Relaxed structures from a DFT study of AlHMe2 adsorbed on α-quartz SiO2(0001) with 9.7 geminal silanols per nm²

They can include metastable forms and reference structures, such as a clean host or a free molecule. Learned potentials proposed many of the starting structures, and made any amorphous part.

A slab (AlC2H35O84Si35), relaxed in r2SCAN+rVV10 with the first 56 atoms held:
157
Lattice="12.8783 0 0 -6.4392 11.153 0 0 0 30" pbc="T T F"
O 4.898 0.035 5
H 0.004 0.703 5.009
O 0.299 1.628 5
H 8.283 2.296 5.009
O 8.578 3.221 5
H 3.683 3.89 5.009
O 3.978 4.815 5
H -0.916 5.483 5.009
O -0.621 6.408 5
H 7.363 7.076 5.009
O 7.658 8.001 5
H 2.764 8.669 5.009
O 3.058 9.595 5
H -1.836 10.263 5.009
H 6.634 0.006 5.192
H 2.035 1.599 5.192
H 10.314 3.192 5.192
H 5.714 4.786 5.192
H 1.115 6.379 5.192
H -3.485 7.972 5.192
H 4.794 9.565 5.192
O 7.541 0.274 5.441
O 2.942 1.867 5.441
O -1.658 3.46 5.441
O 6.621 5.053 5.441
O 2.022 6.647 5.441
O -2.578 8.24 5.441
O 5.701 9.833 5.441
Si 4.106 0.968 6.098
Si -0.493 2.562 6.098
Si 7.786 4.155 6.098
Si 3.187 5.748 6.098
Si -1.413 7.341 6.098
Si 6.866 8.935 6.098
Si 2.267 10.528 6.098
O 9.677 0.513 6.697
O 5.077 2.107 6.697
O 0.478 3.7 6.697
O 8.757 5.293 6.697
O 4.157 6.887 6.697
O -0.442 8.48 6.697
O -5.042 10.073 6.697
O -0.869 1.538 7.291
O 7.41 3.131 7.291
O 2.81 4.724 7.291
O -1.789 6.317 7.291
O 6.49 7.911 7.291
O 1.891 9.504 7.291
O -2.709 11.097 7.291
Si 10.744 0.739 7.89
Si 6.144 2.333 7.89
Si 1.545 3.926 7.89
Si -3.054 5.519 7.89
Si 5.224 7.113 7.89
Si 0.625 8.706 7.89
Si -3.974 10.299 7.89
O 6.622 0.913 8.475
O 2.02 2.512 8.498
O 10.321 4.097 8.46
O 5.678 5.688 8.49
O 1.099 7.297 8.512
O -3.51 8.872 8.475
O 4.777 10.472 8.484
O 10.054 1.57 9.088
O 5.465 3.162 9.1
O 0.86 4.766 9.09
O 9.152 6.347 9.1
O 4.543 7.946 9.095
O -0.062 9.551 9.09
O -4.633 11.136 9.104
Si 1.757 1.476 9.711
Si 10.018 3.071 9.669
Si 5.411 4.657 9.705
Si 0.824 6.252 9.715
Si -3.773 7.846 9.694
Si 4.502 9.44 9.696
Si -0.087 11.045 9.697
O 8.557 3.316 10.301
O 4.915 0.138 10.393
O 0.29 1.662 10.368
O 3.96 4.843 10.391
O -0.628 6.46 10.395
O 7.647 8.039 10.362
O 3.052 9.647 10.374
O 7.502 0.131 10.806
O 2.888 1.725 10.845
O -1.735 3.286 10.808
O 6.55 4.905 10.825
O -2.627 8.102 10.805
O 5.648 9.673 10.812
O 1.959 6.456 10.851
Si 7.872 4.229 11.444
Si 4.202 1.062 11.514
Si -0.443 2.594 11.465
Si 3.246 5.753 11.522
Si -1.338 7.418 11.49
Si 6.938 8.975 11.474
Si 2.35 10.595 11.482
O 8.931 5.335 11.948
O 9.864 0.532 11.985
O 0.627 3.691 11.963
O -0.265 8.507 11.998
O -4.861 10.063 11.971
O 5.238 2.159 12.077
O 4.309 6.829 12.066
O 7.487 3.35 12.735
O 3.73 0.195 12.796
O -0.872 1.789 12.796
O 2.766 4.881 12.807
O -1.821 6.614 12.805
O 6.479 8.147 12.78
O 1.896 9.774 12.794
Si 10.759 0.883 13.291
Si 6.251 2.484 13.315
Si 1.42 4.14 13.287
Si -3.073 5.698 13.265
Si 5.253 7.238 13.321
Si 0.649 8.873 13.29
Si -3.979 10.47 13.266
O 6.982 1.191 13.958
O -2.323 4.447 13.972
O 6.031 6.02 14.041
O 1.391 7.636 14.017
O 5.077 10.789 13.992
H 1.644 1.902 14.078
O -3.31 9.248 14.076
H 0.558 0.052 14.221
O 1.5 0.304 14.167
H 6.55 0.339 14.171
O 1.864 2.87 14.245
H 10.155 3.578 14.175
H -0.466 4.905 14.205
O 0.485 5.13 14.173
H 0.951 6.782 14.208
H -3.703 8.361 14.206
H 4.679 9.918 14.197
H 8.889 1.571 14.303
O 9.841 1.78 14.299
H 5.671 5.133 14.267
H 7.914 6.369 14.277
O 8.868 6.582 14.265
O 4.351 8.168 14.318
H -1.225 9.592 14.317
O -0.272 9.779 14.294
O 5.506 3.426 14.404
H 3.402 7.956 14.368
H 4.865 2.981 15.033
H 3.373 5.433 15.324
H 3.959 2.203 15.824
Al 2.58 3.054 16.067
C 2.957 4.978 16.229
H 2.078 5.565 16.509
H 1.116 1.114 16.931
H 3.705 5.136 17.013
H 0.266 2.65 17.096
C 1.246 2.169 17.185
H 1.515 2.207 18.245

A slab (AlC2H35O84Si35), relaxed in r2SCAN+rVV10 with the first 56 atoms held:
157
Lattice="12.8783 0 0 -6.4392 11.153 0 0 0 30" pbc="T T F"
O 4.898 0.035 5
H 0.004 0.703 5.009
O 0.299 1.628 5
H 8.283 2.296 5.009
O 8.578 3.221 5
H 3.683 3.89 5.009
O 3.978 4.815 5
H -0.916 5.483 5.009
O -0.621 6.408 5
H 7.363 7.076 5.009
O 7.658 8.001 5
H 2.764 8.669 5.009
O 3.058 9.595 5
H -1.836 10.263 5.009
H 6.634 0.006 5.192
H 2.035 1.599 5.192
H 10.314 3.192 5.192
H 5.714 4.786 5.192
H 1.115 6.379 5.192
H -3.485 7.972 5.192
H 4.794 9.565 5.192
O 7.541 0.274 5.441
O 2.942 1.867 5.441
O -1.658 3.46 5.441
O 6.621 5.053 5.441
O 2.022 6.647 5.441
O -2.578 8.24 5.441
O 5.701 9.833 5.441
Si 4.106 0.968 6.098
Si -0.493 2.562 6.098
Si 7.786 4.155 6.098
Si 3.187 5.748 6.098
Si -1.413 7.341 6.098
Si 6.866 8.935 6.098
Si 2.267 10.528 6.098
O 9.677 0.513 6.697
O 5.077 2.107 6.697
O 0.478 3.7 6.697
O 8.757 5.293 6.697
O 4.157 6.887 6.697
O -0.442 8.48 6.697
O -5.042 10.073 6.697
O -0.869 1.538 7.291
O 7.41 3.131 7.291
O 2.81 4.724 7.291
O -1.789 6.317 7.291
O 6.49 7.911 7.291
O 1.891 9.504 7.291
O -2.709 11.097 7.291
Si 10.744 0.739 7.89
Si 6.144 2.333 7.89
Si 1.545 3.926 7.89
Si -3.054 5.519 7.89
Si 5.224 7.113 7.89
Si 0.625 8.706 7.89
Si -3.974 10.299 7.89
O 6.615 0.913 8.487
O 2.027 2.509 8.483
O 10.296 4.096 8.475
O 5.701 5.695 8.489
O 1.095 7.282 8.477
O -3.521 8.877 8.496
O 4.783 10.474 8.482
O 10.067 1.575 9.097
O 5.469 3.166 9.096
O 0.857 4.757 9.092
O 9.15 6.353 9.101
O 4.546 7.951 9.095
O -0.044 9.54 9.1
O -4.653 11.136 9.094
Si 1.75 1.477 9.695
Si 10.028 3.072 9.695
Si 5.43 4.659 9.698
Si 0.815 6.252 9.688
Si -3.776 7.845 9.713
Si 4.517 9.446 9.7
Si -0.083 11.035 9.705
O 4.902 0.08 10.382
O 0.297 1.694 10.363
O 8.578 3.288 10.373
O 3.967 4.856 10.356
O -0.634 6.466 10.364
O 7.658 8.033 10.418
O 3.071 9.667 10.382
O 7.502 0.126 10.82
O 2.891 1.703 10.818
O -1.703 3.323 10.806
O 6.564 4.892 10.827
O 1.958 6.484 10.809
O -2.623 8.097 10.819
O 5.666 9.679 10.812
Si 4.184 1.017 11.488
Si -0.406 2.64 11.47
Si 7.867 4.214 11.494
Si 3.255 5.795 11.459
Si -1.326 7.409 11.482
Si 6.934 8.982 11.513
Si 2.367 10.611 11.493
O 4.327 6.902 11.949
O 9.867 0.556 12.004
O 5.251 2.115 11.993
O 0.669 3.731 11.976
O 8.929 5.31 12.012
O -0.242 8.491 11.986
O -4.875 10.06 12.043
O 3.732 0.19 12.799
O -0.854 1.812 12.78
O 7.422 3.358 12.79
O 2.831 4.98 12.788
O -1.775 6.58 12.791
O 6.43 8.163 12.82
O 1.915 9.767 12.795
Si 5.262 7.142 13.243
Si 10.77 0.934 13.303
Si 6.176 2.452 13.28
Si 1.577 4.075 13.276
Si -3.021 5.677 13.292
Si 0.68 8.844 13.273
Si -3.95 10.445 13.319
O 6.062 5.894 13.869
O 1.464 7.58 13.934
O 6.92 1.199 13.98
O 2.315 2.825 13.985
O -2.272 4.433 14.002
O -3.195 9.211 14.041
H 5.646 5.045 14.132
H 3.237 7.708 14.145
O 5.04 10.848 14.057
H 6.514 0.34 14.203
H 1.905 1.959 14.186
H 10.194 3.566 14.198
H 1.046 6.722 14.161
H 0.614 0.022 14.318
O 1.57 0.211 14.312
H 8.886 1.637 14.292
O 9.836 1.848 14.289
H 4.307 3.163 14.3
O 5.264 3.345 14.305
H -0.29 4.797 14.291
O 0.665 4.988 14.281
H 8.002 6.388 14.331
O 8.953 6.587 14.305
H -3.602 8.347 14.254
H -1.199 9.504 14.311
O -0.244 9.693 14.317
O 4.201 7.757 14.372
H 4.587 10.447 14.858
H 6.981 8.704 15.46
H 3.978 9.879 16.008
Al 4.516 8.344 16.202
C 6.475 8.251 16.321
H 6.855 7.23 16.425
H 2.286 7.284 16.923
H 3.608 6.149 17.183
H 6.83 8.803 17.198
C 3.327 7.205 17.253
H 3.337 7.462 18.316

A slab (AlC2H35O84Si35), relaxed in r2SCAN+rVV10 with the first 56 atoms held:
157
Lattice="12.8783 0 0 -6.4392 11.153 0 0 0 30" pbc="T T F"
O 4.898 0.035 5
H 0.004 0.703 5.009
O 0.299 1.628 5
H 8.283 2.296 5.009
O 8.578 3.221 5
H 3.683 3.89 5.009
O 3.978 4.815 5
H -0.916 5.483 5.009
O -0.621 6.408 5
H 7.363 7.076 5.009
O 7.658 8.001 5
H 2.764 8.669 5.009
O 3.058 9.595 5
H -1.836 10.263 5.009
H 6.634 0.006 5.192
H 2.035 1.599 5.192
H 10.314 3.192 5.192
H 5.714 4.786 5.192
H 1.115 6.379 5.192
H -3.485 7.972 5.192
H 4.794 9.565 5.192
O 7.541 0.274 5.441
O 2.942 1.867 5.441
O -1.658 3.46 5.441
O 6.621 5.053 5.441
O 2.022 6.647 5.441
O -2.578 8.24 5.441
O 5.701 9.833 5.441
Si 4.106 0.968 6.098
Si -0.493 2.562 6.098
Si 7.786 4.155 6.098
Si 3.187 5.748 6.098
Si -1.413 7.341 6.098
Si 6.866 8.935 6.098
Si 2.267 10.528 6.098
O 9.677 0.513 6.697
O 5.077 2.107 6.697
O 0.478 3.7 6.697
O 8.757 5.293 6.697
O 4.157 6.887 6.697
O -0.442 8.48 6.697
O -5.042 10.073 6.697
O -0.869 1.538 7.291
O 7.41 3.131 7.291
O 2.81 4.724 7.291
O -1.789 6.317 7.291
O 6.49 7.911 7.291
O 1.891 9.504 7.291
O -2.709 11.097 7.291
Si 10.744 0.739 7.89
Si 6.144 2.333 7.89
Si 1.545 3.926 7.89
Si -3.054 5.519 7.89
Si 5.224 7.113 7.89
Si 0.625 8.706 7.89
Si -3.974 10.299 7.89
O 6.615 0.909 8.476
O 1.998 2.504 8.496
O 10.303 4.1 8.482
O 5.695 5.692 8.486
O 1.107 7.289 8.483
O -3.503 8.876 8.474
O 4.782 10.475 8.489
O 10.066 1.577 9.094
O 5.475 3.167 9.1
O 0.866 4.763 9.094
O 9.148 6.355 9.097
O 4.549 7.945 9.096
O -0.062 9.537 9.092
O -4.648 11.133 9.101
Si 1.744 1.472 9.714
Si 10.036 3.072 9.699
Si 5.436 4.662 9.705
Si 0.831 6.257 9.695
Si -3.77 7.852 9.695
Si 4.511 9.438 9.698
Si -0.104 11.033 9.688
O 4.886 0.094 10.364
O 0.3 1.659 10.42
O 8.591 3.294 10.383
O 3.983 4.86 10.383
O -0.622 6.474 10.364
O 7.659 8.068 10.374
O 3.049 9.637 10.357
O 7.479 0.111 10.808
O 2.897 1.724 10.819
O -1.692 3.306 10.811
O 6.583 4.907 10.818
O 1.972 6.483 10.817
O -2.621 8.104 10.805
O 5.646 9.672 10.827
Si 4.194 1.037 11.481
Si -0.425 2.609 11.513
Si 7.887 4.239 11.492
Si 3.265 5.798 11.489
Si -1.325 7.421 11.471
Si 6.949 8.994 11.494
Si 2.336 10.576 11.459
O 9.847 0.529 11.949
O 5.278 2.119 11.985
O 0.644 3.689 12.043
O 8.947 5.338 12.004
O 4.331 6.896 11.994
O -0.25 8.512 11.977
O -4.868 10.09 12.012
O 3.746 0.208 12.792
O -0.93 1.791 12.82
O 7.434 3.396 12.795
O 2.812 4.971 12.8
O -1.774 6.594 12.781
O 6.503 8.139 12.791
O 1.911 9.762 12.788
Si 10.781 0.77 13.244
Si 6.199 2.474 13.273
Si 1.568 4.074 13.319
Si -3.029 5.717 13.303
Si 5.256 7.234 13.281
Si 0.658 8.858 13.277
Si -3.939 10.457 13.292
O 6.983 1.21 13.936
O 5.142 10.676 13.87
O 2.323 2.84 14.041
O 6.001 5.981 13.981
O 1.395 7.608 13.987
O -3.188 9.214 14.001
H 8.754 1.336 14.144
O -2.322 4.478 14.06
H 4.726 9.826 14.133
H 6.566 0.351 14.161
H 5.595 5.122 14.204
H 0.986 6.741 14.186
H -3.602 8.348 14.199
H 0.645 0.012 14.33
O 1.595 0.212 14.306
H 1.916 1.977 14.256
H 4.319 3.133 14.309
O 5.275 3.323 14.316
H -0.307 4.806 14.318
O 0.649 4.995 14.31
H 7.965 6.42 14.29
O 8.915 6.632 14.288
H 3.387 7.945 14.301
O 4.344 8.128 14.306
H -1.21 9.579 14.29
O -0.255 9.771 14.281
O 9.719 1.384 14.372
H 10.099 4.077 14.859
H -0.387 2.351 15.449
H 9.48 3.505 16.003
Al 10.032 1.975 16.2
C -0.886 1.898 16.313
H -0.499 0.879 16.418
H 7.818 0.88 16.924
H -0.53 2.453 17.187
H 2.722 10.924 17.191
C 8.86 0.822 17.255
H 8.864 1.084 18.317
